Relaxed structures from a DFT study of Li in place of Zn at the 180° domain wall on (10-10) in wurtzite ZnO

They can include metastable forms and reference structures, such as a clean host or a free molecule. Learned potentials proposed many of the starting structures, and made any amorphous part.

The defect with the wall at one place (LiO108Zn107, charge -1), relaxed in r2SCAN+rVV10:
216
Lattice="10.3901 0 0 0 9.6779 0 0.0026 1.6118 25.273" pbc="T T T"
O 2.938 2.33 0.977
Zn 4.964 2.33 1.001
O 8.133 2.33 0.976
Zn 10.16 2.33 1.002
O 2.938 5.556 0.977
Zn 4.964 5.557 1
O 8.133 5.557 0.975
Zn 10.16 5.557 1.002
O 2.938 8.782 0.976
Zn 4.964 8.783 1.001
O 8.133 8.782 0.976
Zn 10.16 8.783 1.002
O 0.362 0.717 1.912
Zn 2.338 0.717 1.894
O 5.556 0.717 1.91
Zn 7.533 0.717 1.891
O 0.362 3.944 1.91
Zn 2.337 3.944 1.894
O 5.556 3.944 1.91
Zn 7.532 3.944 1.891
O 0.362 7.17 1.911
Zn 2.338 7.17 1.893
O 5.556 7.17 1.91
Zn 7.533 7.17 1.891
O 2.95 0.717 3.761
Zn 4.92 0.717 3.782
O 8.146 0.717 3.758
Zn 10.116 0.716 3.784
O 2.949 3.943 3.762
Zn 4.918 3.943 3.781
O 8.145 3.943 3.757
Zn 10.115 3.943 3.783
O 2.95 7.17 3.761
Zn 4.92 7.17 3.782
O 8.146 7.169 3.758
Zn 10.116 7.17 3.784
O 0.354 2.33 4.697
Zn 2.327 2.329 4.704
O 5.549 2.33 4.696
Zn 7.522 2.33 4.698
O 0.354 5.556 4.697
Zn 2.327 5.557 4.704
O 5.549 5.556 4.695
Zn 7.523 5.556 4.698
O 0.354 8.782 4.701
Zn 2.327 8.782 4.705
O 5.55 8.782 4.696
Zn 7.524 8.782 4.7
O 8.148 2.331 6.55
O 8.148 5.554 6.55
O 2.955 2.328 6.557
Zn 4.927 2.328 6.573
Zn 10.122 2.326 6.576
O 2.955 5.558 6.557
Zn 4.926 5.558 6.573
Zn 10.122 5.559 6.576
O 2.956 8.782 6.557
Zn 4.928 8.782 6.574
O 8.153 8.781 6.551
Zn 10.128 8.782 6.585
O 0.36 0.721 7.492
Zn 2.329 0.715 7.51
O 5.559 0.717 7.486
Zn 7.533 0.715 7.5
O 0.359 3.943 7.485
Zn 2.331 3.943 7.5
O 5.554 3.943 7.487
Zn 7.528 3.943 7.497
O 0.36 7.164 7.492
Zn 2.329 7.171 7.51
O 5.559 7.168 7.486
Zn 7.533 7.17 7.5
O 8.16 0.723 9.343
O 2.966 3.943 9.35
O 8.153 3.943 9.348
O 8.161 7.162 9.343
O 2.976 0.715 9.354
Zn 4.945 0.709 9.369
Zn 10.141 0.689 9.398
Zn 4.938 3.943 9.367
Zn 10.128 3.943 9.367
O 2.976 7.171 9.353
Zn 4.945 7.177 9.369
Zn 10.141 7.197 9.398
O 0.369 2.336 10.275
Zn 2.334 2.325 10.283
O 5.564 2.331 10.282
Zn 7.537 2.325 10.288
O 0.369 5.55 10.275
Zn 2.334 5.561 10.283
O 5.564 5.555 10.282
Zn 7.537 5.561 10.288
O 0.373 8.781 10.282
Zn 2.3 8.782 10.301
O 5.589 8.782 10.274
Zn 7.578 8.782 10.315
O 2.974 2.323 12.142
O 8.164 2.337 12.144
O 8.165 5.549 12.144
O 2.974 5.563 12.142
O 3.012 8.782 12.136
O 8.188 8.782 12.139
Zn 4.946 2.319 12.163
Zn 10.148 2.293 12.164
Zn 4.946 5.567 12.163
Zn 10.149 5.592 12.164
Zn 4.978 8.782 12.156
Li 10.131 8.782 12.153
Zn 2.364 3.943 13.034
Zn 2.309 7.194 13.018
Zn 7.632 7.2 13.045
Zn 2.309 10.371 13.018
Zn 7.632 10.364 13.045
O 0.343 3.942 13.051
O 5.54 3.943 13.066
Zn 7.571 3.943 13.05
O 0.334 7.183 13.059
O 5.578 7.165 13.062
O 0.334 10.381 13.059
O 5.578 10.398 13.062
Zn 0.383 3.942 15.005
O 2.415 3.942 15.009
Zn 5.576 3.942 15.02
O 7.603 3.942 15.023
Zn 0.365 7.179 14.979
O 2.414 7.172 15.008
Zn 5.589 7.169 15.008
O 7.614 7.167 15.025
Zn 0.365 10.384 14.979
O 2.414 10.39 15.008
Zn 5.589 10.393 15.008
O 7.614 10.396 15.025
Zn 3.009 2.32 15.897
O 4.99 2.326 15.941
Zn 8.218 2.33 15.915
O 10.19 2.329 15.941
Zn 3.008 5.564 15.898
O 4.99 5.559 15.941
Zn 8.218 5.555 15.915
O 10.19 5.555 15.941
Zn 3.013 8.781 15.899
O 4.995 8.781 15.939
Zn 8.218 8.781 15.917
O 10.189 8.781 15.954
Zn 0.44 2.328 17.788
O 2.41 2.329 17.794
Zn 5.631 2.329 17.791
O 7.601 2.33 17.802
Zn 0.44 5.557 17.787
O 2.41 5.555 17.795
Zn 5.631 5.556 17.792
O 7.601 5.555 17.802
Zn 0.444 8.781 17.793
O 2.413 8.781 17.798
Zn 5.63 8.781 17.791
O 7.6 8.781 17.805
Zn 3.034 3.942 18.708
O 5.007 3.942 18.732
Zn 8.232 3.942 18.715
O 10.205 3.942 18.731
Zn 3.034 7.167 18.71
O 5.008 7.168 18.733
Zn 8.232 7.169 18.715
O 10.204 7.167 18.735
Zn 3.034 10.395 18.71
O 5.008 10.394 18.733
Zn 8.232 10.394 18.715
O 10.204 10.395 18.735
Zn 0.44 3.942 20.586
O 2.413 3.942 20.587
Zn 5.634 3.942 20.587
O 7.607 3.942 20.591
Zn 0.44 7.168 20.59
O 2.413 7.168 20.589
Zn 5.635 7.168 20.588
O 7.607 7.168 20.591
Zn 0.44 10.395 20.589
O 2.413 10.395 20.589
Zn 5.634 10.394 20.589
O 7.607 10.395 20.591
Zn 3.041 2.33 21.505
O 5.011 2.33 21.526
Zn 8.237 2.329 21.507
O 10.206 2.33 21.527
Zn 3.041 5.555 21.505
O 5.011 5.555 21.526
Zn 8.237 5.555 21.507
O 10.206 5.554 21.527
Zn 3.041 8.781 21.505
O 5.011 8.781 21.526
Zn 8.236 8.781 21.507
O 10.206 8.781 21.527
Zn 0.427 2.329 23.397
O 2.403 2.329 23.375
Zn 5.621 2.329 23.396
O 7.597 2.329 23.376
Zn 0.427 5.555 23.397
O 2.403 5.555 23.375
Zn 5.621 5.555 23.396
O 7.597 5.555 23.376
Zn 0.427 8.781 23.397
O 2.403 8.781 23.375
Zn 5.621 8.781 23.396
O 7.597 8.781 23.376
Zn 2.993 3.942 24.288
O 5.02 3.942 24.31
Zn 8.189 3.942 24.287
O 10.216 3.942 24.311
Zn 2.993 7.168 24.288
O 5.02 7.168 24.31
Zn 8.189 7.168 24.287
O 10.216 7.168 24.311
Zn 2.993 10.394 24.287
O 5.02 10.394 24.31
Zn 8.189 10.394 24.287
O 10.216 10.394 24.31

The defect with the wall at one place (LiO108Zn107, charge -1), relaxed in r2SCAN+rVV10:
216
Lattice="10.3901 0 0 0 9.6779 0 0.0026 1.6118 25.273" pbc="T T T"
O 2.935 2.329 0.978
Zn 4.961 2.329 1
O 8.13 2.329 0.977
Zn 10.157 2.329 1.001
O 2.934 5.555 0.978
Zn 4.961 5.556 0.999
O 8.13 5.556 0.976
Zn 10.157 5.556 1
O 2.935 8.781 0.978
Zn 4.961 8.781 1
O 8.13 8.781 0.976
Zn 10.157 8.781 1
O 0.36 0.716 1.91
Zn 2.336 0.716 1.896
O 5.555 0.716 1.909
Zn 7.532 0.716 1.892
O 0.36 3.942 1.909
Zn 2.336 3.942 1.896
O 5.555 3.943 1.908
Zn 7.531 3.942 1.891
O 0.361 7.169 1.909
Zn 2.337 7.169 1.895
O 5.555 7.168 1.908
Zn 7.531 7.168 1.892
O 2.952 0.716 3.763
Zn 4.921 0.716 3.781
O 8.148 0.716 3.758
Zn 10.118 0.715 3.784
O 2.951 3.942 3.763
Zn 4.92 3.942 3.781
O 8.147 3.942 3.757
Zn 10.117 3.942 3.782
O 2.952 7.169 3.762
Zn 4.921 7.169 3.781
O 8.148 7.168 3.758
Zn 10.118 7.17 3.783
O 0.358 2.329 4.695
Zn 2.331 2.328 4.706
O 5.552 2.329 4.694
Zn 7.526 2.329 4.698
O 0.358 5.555 4.695
Zn 2.33 5.556 4.705
O 5.552 5.555 4.695
Zn 7.526 5.555 4.698
O 0.358 8.781 4.699
Zn 2.331 8.781 4.707
O 5.554 8.781 4.695
Zn 7.528 8.781 4.7
O 8.155 2.33 6.549
O 8.155 5.554 6.549
O 8.16 8.781 6.549
O 2.961 2.327 6.558
Zn 4.933 2.327 6.572
Zn 10.128 2.326 6.575
O 2.961 5.558 6.558
Zn 4.933 5.557 6.572
Zn 10.128 5.559 6.575
O 2.962 8.781 6.559
Zn 4.934 8.781 6.573
Zn 10.134 8.781 6.583
O 0.368 0.721 7.49
Zn 2.337 0.714 7.514
O 5.567 0.717 7.485
Zn 7.541 0.715 7.5
O 0.368 3.942 7.482
Zn 2.339 3.942 7.502
O 5.562 3.942 7.486
Zn 7.536 3.943 7.496
O 0.368 7.164 7.49
Zn 2.338 7.171 7.514
O 5.567 7.168 7.485
Zn 7.541 7.17 7.5
O 8.172 0.723 9.341
O 8.164 3.943 9.344
O 8.172 7.163 9.341
O 2.986 0.714 9.356
Zn 4.954 0.708 9.368
Zn 10.152 0.689 9.395
O 2.976 3.943 9.351
Zn 4.947 3.943 9.365
Zn 10.139 3.943 9.363
O 2.986 7.172 9.356
Zn 4.954 7.178 9.368
Zn 10.152 7.199 9.395
O 0.382 2.336 10.273
Zn 2.35 2.325 10.292
O 5.578 2.331 10.281
Zn 7.553 2.325 10.29
O 0.382 5.55 10.272
Zn 2.349 5.562 10.292
O 5.578 5.555 10.281
Zn 7.554 5.561 10.29
O 0.384 8.783 10.283
Zn 2.314 8.782 10.314
O 5.603 8.782 10.275
Zn 7.596 8.782 10.32
O 2.986 2.327 12.148
O 8.172 2.337 12.145
O 8.173 5.549 12.145
O 2.985 5.56 12.148
O 3.024 8.783 12.146
Zn 4.988 8.782 12.148
O 8.189 8.782 12.146
Li 10.148 8.783 12.145
Zn 4.955 2.322 12.153
Zn 10.155 2.292 12.154
Zn 4.955 5.564 12.153
Zn 10.155 5.596 12.153
Zn 2.306 7.192 13.049
Zn 2.305 10.374 13.049
O 0.37 3.943 13.06
Zn 2.335 3.944 13.053
O 5.572 3.943 13.079
Zn 7.545 3.944 13.065
O 0.379 7.174 13.069
O 5.598 7.163 13.081
Zn 7.589 7.198 13.051
O 0.378 10.391 13.069
O 5.598 10.401 13.081
Zn 7.589 10.366 13.051
O 2.965 3.943 14.933
Zn 4.939 3.943 14.939
O 8.167 3.943 14.941
Zn 10.147 3.944 14.924
O 2.979 7.172 14.93
Zn 4.951 7.17 14.93
O 8.169 7.166 14.948
Zn 10.152 7.184 14.892
O 2.979 10.393 14.93
Zn 4.951 10.394 14.93
O 8.169 10.397 14.948
Zn 10.152 10.381 14.892
Zn 2.358 2.322 15.821
Zn 7.57 2.328 15.836
Zn 2.357 5.565 15.82
Zn 7.57 5.558 15.836
Zn 2.365 8.783 15.826
Zn 7.574 8.782 15.835
O 0.337 2.326 15.857
O 5.541 2.331 15.861
O 0.337 5.56 15.857
O 5.541 5.554 15.861
O 0.344 8.782 15.867
O 5.545 8.782 15.861
Zn 0.375 2.329 17.803
O 2.406 2.329 17.802
Zn 5.573 2.33 17.812
O 7.6 2.331 17.814
Zn 0.375 5.558 17.803
O 2.406 5.557 17.802
Zn 5.573 5.556 17.812
O 7.6 5.555 17.814
Zn 0.378 8.782 17.809
O 2.409 8.782 17.808
Zn 5.574 8.782 17.81
O 7.6 8.782 17.815
Zn 3.005 3.943 18.698
O 4.982 3.943 18.738
Zn 8.206 3.943 18.708
O 10.181 3.943 18.736
Zn 3.007 7.168 18.701
O 4.984 7.169 18.738
Zn 8.205 7.169 18.707
O 10.18 7.168 18.74
Zn 3.007 10.396 18.702
O 4.984 10.395 18.738
Zn 8.205 10.395 18.707
O 10.18 10.396 18.74
Zn 0.428 3.942 20.592
O 2.398 3.942 20.587
Zn 5.622 3.942 20.593
O 7.592 3.942 20.593
Zn 0.428 7.168 20.595
O 2.398 7.168 20.59
Zn 5.622 7.168 20.594
O 7.592 7.168 20.593
Zn 0.429 10.395 20.595
O 2.398 10.395 20.59
Zn 5.622 10.394 20.594
O 7.592 10.395 20.593
Zn 3.027 2.33 21.503
O 4.997 2.33 21.526
Zn 8.222 2.329 21.506
O 10.192 2.33 21.527
Zn 3.026 5.554 21.504
O 4.997 5.555 21.526
Zn 8.222 5.555 21.506
O 10.192 5.554 21.527
Zn 3.026 8.781 21.503
O 4.997 8.781 21.526
Zn 8.222 8.781 21.506
O 10.192 8.781 21.527
Zn 0.417 2.329 23.396
O 2.393 2.329 23.376
Zn 5.612 2.329 23.396
O 7.587 2.329 23.377
Zn 0.417 5.555 23.397
O 2.393 5.554 23.376
Zn 5.612 5.555 23.396
O 7.587 5.555 23.378
Zn 0.418 8.781 23.396
O 2.393 8.781 23.376
Zn 5.611 8.781 23.396
O 7.587 8.781 23.377
Zn 2.985 3.942 24.289
O 5.012 3.942 24.309
Zn 8.181 3.942 24.288
O 10.207 3.942 24.31
Zn 2.984 7.168 24.288
O 5.011 7.168 24.309
Zn 8.181 7.168 24.288
O 10.208 7.168 24.309
Zn 2.984 10.394 24.288
O 5.011 10.394 24.309
Zn 8.18 10.394 24.288
O 10.208 10.394 24.309
